Relaxed structures: amorphous Ge26Te45Se29

A learned potential made each cell by melting and quenching, and DFT then relaxed it at 0 K.

A cell of the glass, with its volume free (26 Ge, 29 Se and 45 Te atoms), relaxed in r2SCAN+rVV10:
100
Lattice="14.9407 0 0 0 14.9407 0 0 0 14.9407" pbc="T T T"
Te 3.814 4.253 0.281
Te 13.635 14.784 0.46
Te 8.055 2.698 0.594
Se 6.887 6.648 0.592
Te 8.633 13.239 0.639
Ge 4.908 7.958 0.96
Te 6.192 10.207 0.952
Ge 6.256 4.443 1.224
Te 4.273 1.069 1.437
Te 3.796 11.414 1.47
Ge 12.254 5.408 1.913
Te 13.767 7.62 1.918
Se 12.858 11.511 1.866
Se 9.889 5.705 2.003
Te 12.031 1.235 2.193
Ge 0.31 11.255 2.274
Te 10.022 9.501 2.351
Te 5.756 13.937 2.5
Te 0.62 14.176 2.52
Ge 3.605 4.894 2.855
Te 3.467 7.495 3.117
Ge 12.524 9.735 3.471
Se 5.808 4.246 3.566
Ge 9.759 7.304 3.724
Se 12.874 4.079 3.782
Te 1.794 3.417 4.005
Se 11.619 14.444 4.01
Te 7.602 0.266 4.14
Se 0.037 7.169 4.199
Se 7.536 7.293 4.513
Te 9.382 11.21 4.571
Ge 13.918 14.137 4.615
Se 5.569 10.612 4.697
Ge 13.163 6 5.153
Ge 7.566 9.532 5.357
Te 3.79 2.149 5.604
Se 2.037 9.935 5.626
Se 2.471 13.5 5.649
Se 11.13 7.176 5.665
Se 13.774 11.992 5.667
Ge 6.1 13.782 5.969
Te 14.4 1.212 6.212
Te 2.61 6.169 6.42
Te 8.148 4.159 6.515
Ge 4.241 9.941 6.57
Ge 1.034 11.85 6.585
Ge 1.957 0.647 6.702
Se 8.241 12.735 6.918
Te 8.487 1.394 7.041
Se 13.82 5.026 7.201
Te 4.871 7.486 7.332
Se 7.688 9.079 7.696
Se 13.184 8.975 7.808
Te 5.941 0.74 8.042
Se 4.704 11.573 8.308
Ge 7.089 11.271 8.415
Te 9.491 5.263 8.605
Ge 14.184 6.93 8.596
Te 1.793 7.456 8.783
Te 10.605 1.91 8.902
Se 0.93 11.876 8.968
Te 2.549 0.05 9.165
Te 11.175 14.057 9.213
Te 5.313 4.726 9.346
Ge 14.236 10.206 9.552
Se 1.523 3.952 9.704
Ge 7.668 4.418 10.33
Ge 1.082 1.768 10.513
Se 13.62 2.104 10.501
Se 12.884 6.156 10.474
Se 9.942 8.152 10.565
Te 8.125 11.782 10.735
Se 5.847 8.724 10.817
Te 12.311 11.349 10.864
Ge 12.669 0.011 11.132
Te 7.956 1.934 11.136
Se 0.636 8.878 11.183
Ge 8.023 9.287 11.493
Ge 5.293 6.431 11.574
Te 2.723 5.129 11.716
Te 3.334 11.43 11.988
Te 14.241 13.072 12.009
Te 5.367 2.354 12.217
Ge 14.14 7.206 12.199
Se 7.505 5.594 12.389
Te 3.656 14.051 12.636
Ge 10.405 7.603 12.849
Te 1.359 0.8 12.914
Te 11.22 0.511 13.307
Te 10.116 5.024 13.28
Te 0.507 5.257 13.41
Te 6.932 14.019 13.561
Te 12.609 8.598 13.819
Se 8.768 9.121 13.778
Te 10.662 12.741 13.76
Se 3.345 8.077 14.063
Ge 2.705 10.394 14.302
Ge 6.089 1.328 14.509
Te 12.629 4.375 14.492
Se 0.426 10.841 14.743

A cell of the glass, with its volume free (26 Ge, 29 Se and 45 Te atoms), relaxed in r2SCAN+rVV10:
100
Lattice="14.9091 0 0 0 14.9091 0 0 0 14.9091" pbc="T T T"
Te 0.401 10.555 0.047
Te 4.122 6.838 0.329
Te 9.953 3.087 0.357
Ge 13.864 8.43 0.471
Se 1.611 13.969 0.709
Ge 6.079 11.66 0.846
Te 11.766 5.137 0.902
Te 8.689 11.802 0.893
Se 12.626 14.163 0.904
Te 8.838 14.556 1.102
Te 0.023 2.465 1.609
Te 11.565 9.038 1.554
Se 0.011 6.762 1.776
Se 4.991 13.585 1.819
Ge 14.607 14.76 1.979
Ge 7.049 8.364 2.131
Te 5.922 6.031 2.336
Se 5.28 9.96 2.283
Te 1.606 10.474 2.503
Ge 3.631 1.494 2.595
Te 6.244 2.453 2.604
Ge 2.145 7.855 2.589
Ge 6.902 14.775 2.838
Te 12.439 11.129 3.096
Te 2.26 3.734 3.35
Se 11.657 2.393 3.412
Ge 11.279 4.772 3.45
Te 8.771 9.131 3.95
Se 8.978 4.937 4.018
Te 0.457 13.886 4.289
Te 12.694 6.589 4.67
Te 7.325 12.944 4.866
Se 11.368 13.977 5.103
Se 3.973 0.932 5.176
Te 4.187 4.86 5.187
Ge 8.93 6.914 5.33
Te 2.154 7.964 5.303
Ge 5.9 2.572 5.397
Ge 11.172 1.406 5.538
Te 13.046 10.175 5.614
Te 1.042 10.421 6.073
Te 6.21 10.401 6.139
Ge 13.524 14.357 6.069
Ge 5.23 13.989 6.173
Se 9.049 1.845 6.421
Se 10.993 7.206 6.529
Se 13.164 1.707 6.854
Te 7.05 6.522 7.027
Te 4.051 11.823 7.101
Ge 8.409 14.459 7.119
Te 2.44 4.096 7.241
Te 1.732 14.839 7.666
Se 6.223 0.235 8.004
Te 14.462 13.014 8.121
Te 10.188 12.526 8.374
Te 11.444 4.71 8.452
Se 3.395 8.043 8.719
Ge 1.394 9.397 8.715
Te 4.651 4.216 8.951
Te 8.65 8.041 8.958
Te 12.302 10.713 9.068
Te 14.096 8.045 9.169
Se 7.801 4.024 9.611
Se 6.531 11.17 9.624
Se 0.563 2.949 9.816
Ge 9.437 5.732 9.844
Te 12.381 0.486 10.15
Te 2.197 0.934 10.126
Se 0.35 6.017 10.173
Ge 11.537 2.928 10.342
Se 2.259 10.955 10.314
Ge 8.783 11.533 10.401
Ge 3.719 7.216 10.979
Se 3.617 4.829 11.147
Se 4.766 14.377 11.08
Te 9.013 2.265 11.169
Te 0.496 12.555 11.307
Se 5.942 7.92 11.462
Te 9.857 9.47 11.502
Ge 6.059 12.424 11.562
Te 13.049 11.176 11.731
Ge 14.695 3.07 12.057
Se 8.242 13.128 12.121
Se 9.914 6.041 12.196
Se 12.513 3.937 12.3
Te 11.029 0.079 12.546
Ge 0.335 6.574 12.498
Se 14.831 0.822 12.912
Te 2.267 8.277 12.886
Ge 8.856 4.123 13.117
Se 13.204 7.523 13.249
Se 6.574 4.489 13.496
Te 4.77 11.168 13.515
Se 0.936 4.508 13.582
Ge 6.206 6.891 13.603
Te 4.566 14.455 13.737
Te 3.815 2.217 14.119
Ge 12.569 1.402 14.438
Ge 1.487 1.243 14.715
Te 8.178 8.316 14.673

A cell of the glass, with its volume free (26 Ge, 29 Se and 45 Te atoms), relaxed in r2SCAN+rVV10:
100
Lattice="14.9486 0 0 0 14.9486 0 0 0 14.9486" pbc="T T T"
Ge 9.188 8.569 0.029
Se 0.009 13.019 0.104
Te 11.837 8.378 0.176
Se 14.679 4.285 0.329
Te 5.702 6.869 0.282
Te 8.421 6.134 0.438
Te 2.464 7.214 0.41
Ge 14.452 10.548 0.444
Te 4.745 10.528 0.487
Te 11.961 2.078 0.648
Se 9.537 1.391 0.847
Te 3.265 2.745 1.024
Se 8.356 10.15 1.611
Ge 9.906 14.065 1.611
Te 12.154 11.078 1.804
Te 6.161 0.738 2.121
Te 0.932 14.303 2.127
Te 1.331 10.032 2.332
Ge 0.06 4.675 2.686
Se 14.214 6.938 2.813
Te 7.708 13.497 2.944
Se 10.879 4.988 3.026
Ge 11.922 2.873 3.143
Te 5.444 6.674 3.066
Ge 2.763 7 3.148
Te 12.014 13.606 3.094
Se 2.331 4.498 3.3
Ge 1.869 12.254 3.439
Se 7.534 4.235 3.941
Te 4.415 12.263 4.03
Se 14.11 2.95 4.053
Te 4.529 1.233 4.249
Te 9.686 8.086 4.514
Te 10.376 1.306 4.569
Ge 14.232 7.515 5.125
Ge 10.915 5.913 5.223
Ge 5.779 3.324 5.292
Se 13.442 9.749 5.467
Ge 8.81 3.16 5.629
Se 0.987 12.187 5.686
Se 1.434 7.327 6.043
Ge 11.173 9.475 6.118
Se 10.356 11.723 6.191
Te 4.366 5.363 6.259
Ge 3.284 12.01 6.332
Se 12.983 5.969 6.37
Ge 12.297 0.162 6.456
Te 1.262 0.468 6.556
Se 7.121 2.209 6.979
Se 9.984 4.662 7.027
Se 3.974 9.866 6.99
Te 6.454 6.943 7.098
Se 7.027 12.6 7.343
Te 2.725 2.512 7.591
Se 10.184 0.088 7.782
Te 13.218 2.3 7.997
Se 3.616 13.651 8.037
Ge 8.976 11.526 8.136
Se 11.1 8.555 8.325
Te 13.458 12.983 8.268
Te 0.47 7.273 8.525
Te 8.636 9.017 8.747
Ge 14.886 0.289 8.975
Ge 5.523 12.748 9.186
Ge 3.361 9.85 9.287
Te 7.346 5.779 9.481
Se 1.296 11.059 9.492
Ge 11.348 13.862 9.477
Se 5.351 3.493 9.761
Te 2.896 7.34 9.835
Te 9.207 2.591 10.022
Te 3.778 1.354 10.052
Ge 11.775 2.255 10.213
Se 9.797 12.272 10.267
Se 5.208 10.78 10.519
Te 6.078 14.732 10.755
Te 13.329 4.12 11.117
Se 12.139 0.192 11.354
Ge 0.416 10.134 11.522
Te 10.518 7.262 11.577
Se 1.354 13.752 11.615
Te 5.904 6.849 11.663
Ge 4.917 4.441 11.95
Te 14.655 7.646 11.949
Te 13.092 11.316 12.001
Te 2.295 4.486 12.159
Te 8.776 3.967 12.502
Ge 12.403 8.839 12.556
Te 0.785 0.971 12.846
Se 8.231 9.524 13.02
Te 11.942 5.434 13.099
Se 2.145 10.256 13.164
Te 3.482 1.231 13.572
Te 6.423 2.985 13.573
Ge 2.021 12.57 13.593
Te 7.652 13.418 13.757
Te 10.283 12.682 14.363
Ge 7.161 10.976 14.628
Ge 2.071 4.736 14.752
Te 4.145 13.227 14.938

A cell of the glass, with its volume free (26 Ge, 29 Se and 45 Te atoms), relaxed in r2SCAN+rVV10:
100
Lattice="14.9732 0 0 0 14.9732 0 0 0 14.9732" pbc="T T T"
Ge 3.007 3.642 0.079
Se 10.922 11.038 0.599
Se 0.784 13.509 0.608
Ge 5.798 8.127 0.663
Te 5.499 10.728 0.863
Ge 1.66 5.204 1.398
Te 4.004 1.699 1.519
Se 12.857 8.027 1.548
Te 0.005 0.747 1.648
Te 10.942 6.376 1.68
Te 6.986 4.658 1.907
Te 14.316 4.217 2.042
Te 1.54 9.885 1.994
Ge 10.827 14.868 2.18
Te 10.736 2.504 2.538
Ge 0.99 12.302 2.67
Te 6.811 7.283 2.911
Ge 13.132 14.434 2.97
Se 2.92 6.281 3.089
Ge 5.25 3.278 3.228
Te 4.047 10.092 3.177
Se 13.683 12.184 3.473
Te 9.064 13.536 3.466
Se 4.672 13.968 3.487
Se 7.126 10.211 3.874
Se 6.809 2.07 4.605
Te 2.299 13.574 4.582
Se 10.522 9.04 4.745
Te 3.588 4.535 4.814
Te 9.694 5.255 4.932
Se 13.04 0.71 5.037
Ge 10.965 2.9 5.129
Ge 5.744 0.082 5.34
Se 13.533 6.972 5.413
Te 13.919 9.544 5.356
Te 1.63 9.066 5.613
Ge 8.303 9.267 5.629
Ge 9.324 14.249 5.916
Ge 11.231 7.113 5.955
Se 12.908 4.061 6.077
Te 7.367 6.962 6.498
Se 7.124 13.482 6.516
Ge 12.85 14.155 6.848
Se 3.987 0.5 6.912
Te 9.559 1.678 6.949
Se 1.198 1.96 6.984
Te 5.078 8.408 7.118
Se 10.92 12.816 7.076
Te 0.099 12.86 7.25
Se 8.52 10.578 7.639
Te 3.488 11.962 7.704
Ge 14.194 2.999 7.762
Se 5.718 4.024 7.831
Te 2.039 9.616 8.284
Te 2.018 5.999 8.384
Ge 0.697 0.142 8.507
Ge 5.003 1.861 8.62
Te 10.865 7.285 8.556
Ge 6.536 9.82 8.758
Te 13.076 0.892 8.969
Se 6.936 0.63 9.223
Te 13.318 8.179 9.371
Te 8.789 4.33 9.588
Te 14.792 4.798 9.599
Te 4.465 5.401 9.598
Te 12.488 10.796 9.907
Te 5.171 11.75 9.891
Se 7.58 8.331 10.341
Te 3.227 2.448 10.445
Te 11.411 4.521 10.624
Te 2.27 14.841 10.591
Ge 7.87 2.173 10.786
Te 1.233 11.71 11.152
Te 9.91 0.715 11.412
Te 9.493 11.413 11.724
Te 3.845 8.42 12.124
Ge 13.824 11.344 12.093
Ge 6.416 8.862 12.306
Ge 10.925 2.821 12.564
Se 12.824 13.357 12.883
Te 6.224 14.56 12.897
Se 10.836 7.984 13.013
Te 6.977 11.368 12.966
Te 6.519 2.335 13.051
Se 13.39 5.494 13.26
Te 3.045 11.627 13.313
Te 1.255 2.501 13.495
Se 4.448 4.926 13.665
Se 14.248 9.716 13.736
Ge 10.752 12.519 13.748
Se 9.457 4.227 13.859
Se 12.532 1.813 14.029
Se 7.387 7.502 13.967
Ge 11.175 5.895 14.14
Te 3.697 14.205 14.159
Ge 3.83 7.111 14.409
Ge 14.071 3.582 14.475
Ge 12.101 9.22 14.611
Se 1.488 7.088 14.906
Te 9.571 14.564 14.869

A cell of the glass, with its volume free (26 Ge, 29 Se and 45 Te atoms), relaxed in r2SCAN+rVV10:
100
Lattice="14.8824 0 0 0 14.8824 0 0 0 14.8824" pbc="T T T"
Te 4.451 0.462 0.006
Ge 7.278 4.429 0.224
Te 3.893 6.458 0.225
Te 6.639 6.941 0.292
Te 12.297 0.668 0.386
Se 9.656 4.174 0.488
Te 0.058 1.854 0.611
Te 13.937 6.881 0.68
Te 9.87 12.858 0.715
Te 7.375 11.58 0.996
Se 4.292 10.488 1.09
Te 3.009 2.553 1.516
Te 0.99 13.677 1.548
Te 0.559 9.117 1.722
Ge 3.218 8.441 1.797
Se 6.599 3.357 2.247
Ge 4.517 14.253 2.484
Ge 8.961 3.288 2.599
Te 11.99 9.829 2.609
Ge 11.787 0.976 2.908
Ge 3.94 11.893 2.985
Ge 10.83 12.109 3.042
Se 9.434 1.024 3.143
Se 7.604 8.591 3.289
Te 2.351 0.605 3.447
Te 1.409 4.827 3.463
Se 6.402 0.142 3.565
Se 10.899 6.526 3.595
Ge 7.425 10.942 3.55
Te 1.497 12.033 3.824
Se 4.004 7.932 3.98
Te 13.021 2.962 4.09
Te 14.844 7.125 4.179
Te 12.505 13.712 4.21
Ge 9.681 4.696 4.492
Se 9.133 12.08 4.708
Se 5.44 11.444 4.816
Se 4.469 3.517 5.126
Te 12.986 9.648 5.264
Ge 2.123 8.005 5.441
Ge 7.756 7.739 5.508
Se 7.71 5.373 5.615
Ge 11.396 7.568 5.683
Ge 2.4 4.391 5.83
Ge 6.411 14.146 5.958
Te 11.113 3.205 6.087
Te 2.481 10.433 6.453
Se 7.304 1.731 6.682
Se 5.745 7.968 6.749
Se 9.554 8.688 6.673
Se 4.075 14.776 6.769
Ge 4.984 2.046 6.941
Se 1.119 2.697 6.959
Se 2.495 6.392 7.144
Te 12.722 6.032 7.404
Te 0.206 11.649 7.393
Te 9.616 14.272 7.862
Te 13.992 14.723 8.046
Te 14.295 8.224 8.059
Se 7.586 11.068 8.131
Ge 6.358 9.132 8.71
Se 4.512 3.351 8.916
Te 11.359 12.411 8.952
Ge 2.198 2.875 9.086
Te 12.888 2.212 9.18
Te 8.475 3.209 9.183
Se 4.117 9.502 9.443
Ge 9.477 10.728 9.619
Ge 8.659 0.676 9.943
Se 0.99 4.722 10.042
Te 10.602 8.371 10.067
Te 13.047 9.665 10.135
Ge 0.443 14.326 10.218
Te 7.569 7.425 10.27
Te 1.328 11.852 10.344
Se 2.371 0.865 10.369
Te 6.222 14.709 10.481
Te 12.014 4.95 10.773
Se 4.672 5.945 11.304
Ge 12.264 1.247 11.509
Ge 4.159 8.265 11.459
Te 9.361 4.364 11.554
Se 8.538 11.299 11.742
Ge 2.326 5.685 11.79
Se 1.852 8.05 11.996
Se 13.848 14.442 12.124
Te 9.934 0.28 12.181
Ge 7.702 9.147 12.269
Ge 0.477 2.561 12.819
Se 5.459 9.578 13.002
Te 2.432 11.95 12.981
Te 6.445 3.082 13.052
Te 12.692 3.423 13.055
Te 13.355 7.944 13.133
Te 6.579 13.772 13.051
Se 1.738 4.516 13.758
Te 11.513 9.903 13.853
Te 9.336 8.168 14.083
Te 0.275 11.279 14.539
Ge 7.14 1.049 14.753

A cell of the glass, with its volume free (26 Ge, 29 Se and 45 Te atoms), relaxed in r2SCAN+rVV10:
100
Lattice="14.9893 0 0 0 14.9893 0 0 0 14.9893" pbc="T T T"
Te 8.555 9.246 0.05
Te 0.133 1.303 0.375
Ge 0.176 8.049 0.609
Te 12.578 8.439 0.603
Te 13.184 12.699 0.695
Ge 5.206 7.718 0.81
Se 11.444 0.86 1.155
Se 8.347 3.239 1.475
Te 7.619 7.158 1.55
Ge 2.392 10.086 1.496
Se 3.897 6.019 1.819
Se 4.751 9.872 1.755
Te 3.284 0.138 2.001
Ge 12.553 10.594 2.044
Te 8.039 11.323 2.112
Te 1.676 12.489 2.129
Se 12.067 4.338 2.302
Ge 10.454 2.601 2.467
Te 4.158 2.779 2.485
Ge 12.287 14.185 2.647
Se 1.303 8.349 2.687
Ge 6.674 2.297 2.949
Ge 10.413 11.007 3.22
Se 6.964 14.954 3.294
Se 13.943 10.709 3.981
Se 13.733 6.878 4.134
Se 10.715 13.193 4.145
Ge 4.745 14.516 4.103
Te 0.594 1.764 4.244
Ge 12.028 5.28 4.477
Se 10.129 1.777 4.628
Se 4.526 12.241 4.735
Te 13.809 14.725 4.709
Se 6.66 3.64 4.911
Te 7.144 9.963 4.893
Te 1.986 12.624 5.025
Se 9.763 5.836 5.062
Te 6.177 7.403 5.131
Te 10.257 9.247 5.135
Ge 12.924 8.898 5.177
Ge 8.948 3.631 5.528
Se 4.117 0.919 5.946
Te 1.83 4.966 5.989
Ge 14.817 3.268 6.209
Te 2.3 8.971 6.294
Se 12.568 4.05 6.431
Se 7.779 14.479 6.53
Ge 4.604 8.076 7.14
Ge 5.789 0.293 7.521
Ge 13.578 9.126 7.623
Se 9.126 11.406 7.746
Te 9.02 2.854 8.046
Se 13.13 11.469 8.016
Te 2.222 12.998 8.087
Te 0.001 1.737 8.344
Ge 2.884 10.525 8.311
Te 6.248 2.802 8.381
Te 5.488 10.204 8.387
Te 11.311 14.58 8.367
Ge 2.41 5.202 8.497
Te 11.283 8.181 8.485
Ge 8.858 13.643 8.527
Se 4.455 6.36 8.835
Ge 11.057 10.727 8.954
Te 8.55 5.652 9.44
Te 5.03 13.616 9.42
Te 2.917 2.807 9.598
Te 12.942 3.192 9.614
Ge 0.098 8.343 9.556
Se 0.493 5.956 9.727
Se 2.012 9.54 10.302
Ge 11.512 1.13 10.435
Se 10.916 5.416 10.4
Te 7.918 8.213 10.747
Te 7.566 14.059 10.738
Te 5.179 3.312 11.229
Se 9.437 1.926 11.391
Te 10.812 11.224 11.539
Se 13.837 8.362 11.656
Te 2.609 0.024 11.757
Te 13.503 10.866 11.977
Se 0.358 3.198 12.088
Ge 10.324 3.968 12.253
Te 12.772 14.888 12.332
Te 4.074 11.415 12.698
Te 9.637 7.528 12.776
Te 1.632 12.737 12.939
Te 4.689 7.284 13.282
Ge 1.802 1.845 13.423
Ge 13.641 2.112 13.36
Te 5.954 0.001 13.536
Se 8.756 5.25 13.559
Te 4.021 3.28 13.907
Se 12.011 3.776 13.936
Se 1.468 9.617 14.324
Te 0.462 5.739 14.45
Ge 3.08 5.684 14.575
Te 9.405 12.545 14.745
Te 8.5 0.079 14.784
Te 5.326 12.585 14.78
